Relaxed point defects in AgZn2AlTe4 (I-4)

Each is one defect in a periodic cell, named by the atoms that it adds and removes. Nearby atoms may have rearranged, and its site needn't be the most stable one. Unless it was free, the lattice is the bulk crystal's, which may come from another functional.

One Ag vacancy (Ag7Al8Te32Zn16), relaxed in r2SCAN+rVV10:
63
Lattice="-12.31 0 0 0 -12.31 0 18.465 18.465 12.3091" pbc="T T T"
Ag -6.155 -6.155 0
Ag 0 -6.155 0.005
Zn -9.297 -9.294 0.056
Zn -3.013 -3.016 0.056
Te -1.471 -1.422 1.444
Te 1.471 1.422 1.444
Te -7.774 -7.75 1.565
Te -1.594 -7.757 1.571
Te -4.536 -4.56 1.565
Te 1.594 -4.553 1.571
Te -7.766 -1.581 1.569
Te -4.544 1.581 1.569
Zn -0.049 -3.004 3.012
Al -3.038 -0.039 3.032
Al 3.038 0.039 3.032
Zn 0.049 3.004 3.012
Al -3.064 -6.155 3.07
Al 3.064 -6.155 3.07
Zn -6.159 -3.076 3.066
Zn -6.151 3.076 3.066
Te -1.481 -4.654 4.559
Te 4.657 -4.68 4.577
Te -4.65 -1.479 4.566
Te 1.503 -1.48 4.571
Te -1.503 1.48 4.571
Te 4.65 1.479 4.566
Te -4.657 4.68 4.577
Te 1.481 4.654 4.559
Zn 0 0 6.139
Zn 6.155 0 6.155
Ag 3.076 3.081 6.152
Ag 9.236 3.079 6.157
Zn 0 6.155 6.155
Zn 6.155 6.155 6.17
Ag -3.076 9.229 6.152
Ag 3.074 9.231 6.157
Te 1.475 1.498 7.732
Te 7.634 1.505 7.743
Te 4.675 4.652 7.738
Te 7.635 7.658 7.738
Te 4.676 10.805 7.743
Te 10.835 10.812 7.732
Te 10.809 4.674 7.75
Te 1.501 7.636 7.75
Al 12.31 3.091 9.239
Al 12.31 9.219 9.239
Zn 3.079 12.314 9.243
Zn 9.231 12.306 9.243
Al 6.194 3.117 9.277
Zn 9.159 6.106 9.297
Zn 3.151 6.204 9.297
Al 6.116 9.193 9.277
Te 13.912 4.561 10.738
Te 10.708 7.749 10.738
Te 7.736 10.699 10.74
Te 13.905 10.691 10.744
Te 4.574 13.921 10.74
Te 10.715 13.929 10.744
Te 7.577 4.684 10.865
Te 4.733 7.626 10.865
Ag 12.31 6.155 12.305
Zn 15.449 9.168 12.253
Zn 9.171 15.452 12.253
